Relaxed structures from a DFT study of a free-standing (110) film of 6 cation layers cut from α-PbO2-type (Pbcn) SnO2; indexed on a 4.7 × 5.7 × 5.2 Å cell, bare

They can include metastable forms, forms that only their symmetry keeps from distorting, and reference structures, such as a clean host or a free molecule. Many lattices were held, and may come from another functional. Learned potentials proposed many of the starting structures, and made any amorphous part.

A film (48 O and 24 Sn atoms), relaxed in r2SCAN+rVV10:
72
Lattice="5.2296 0 0 0 7.4267 0 0 0 34.7" pbc="T T F"
O 0.3 0.03 7.018
O 2.3 3.743 7.018
O 4.83 2.819 7.7
O 2.999 6.532 7.7
Sn 3.996 0.965 7.785
Sn 3.834 4.678 7.785
O 2.229 1.41 8.642
O 0.371 5.123 8.641
Sn 1.325 3.241 8.747
Sn 1.275 6.955 8.747
O 4.839 0.475 9.567
O 2.991 4.188 9.567
O 0.427 3.026 10.605
O 2.172 6.739 10.605
Sn 3.896 0.213 11.322
Sn 3.933 3.926 11.322
O 3.027 2.039 11.439
O 4.802 5.752 11.439
O 0.398 0.659 12.358
O 2.202 4.373 12.358
Sn 1.306 2.471 12.464
Sn 1.294 6.185 12.464
O 4.826 3.411 13.122
O 3.003 7.123 13.122
O 2.196 2.262 14.29
O 0.403 5.976 14.29
Sn 3.911 3.206 14.931
Sn 3.918 6.919 14.931
O 4.806 1.311 15.082
O 3.023 5.024 15.082
O 0.402 3.64 15.978
O 2.197 7.354 15.978
Sn 1.3 1.743 16.125
Sn 1.3 5.456 16.125
O 3.015 2.693 16.762
O 4.814 6.406 16.762
O 0.4 1.541 17.938
O 2.2 5.255 17.938
Sn 3.914 2.491 18.574
Sn 3.915 6.205 18.574
O 3.017 0.594 18.721
O 4.812 4.307 18.721
O 2.191 2.923 19.617
O 0.408 6.637 19.618
Sn 1.296 1.029 19.768
Sn 1.303 4.742 19.768
O 4.811 1.972 20.41
O 3.018 5.685 20.41
O 2.211 0.825 21.578
O 0.388 4.538 21.578
Sn 3.92 1.764 22.236
Sn 3.909 5.477 22.236
O 3.012 3.576 22.342
O 4.817 7.289 22.342
O 0.412 2.196 23.261
O 2.187 5.91 23.261
Sn 1.318 0.309 23.378
Sn 1.281 4.022 23.378
O 3.042 1.21 24.095
O 4.787 4.924 24.095
O 0.376 0.048 25.133
O 2.224 3.761 25.133
Sn 3.939 0.995 25.953
Sn 3.89 4.708 25.953
O 4.844 2.826 26.058
O 2.986 6.539 26.058
Sn 1.381 3.271 26.915
Sn 1.219 6.984 26.915
O 2.215 1.417 27
O 0.384 5.13 27
O 4.915 0.493 27.682
O 2.915 4.206 27.682
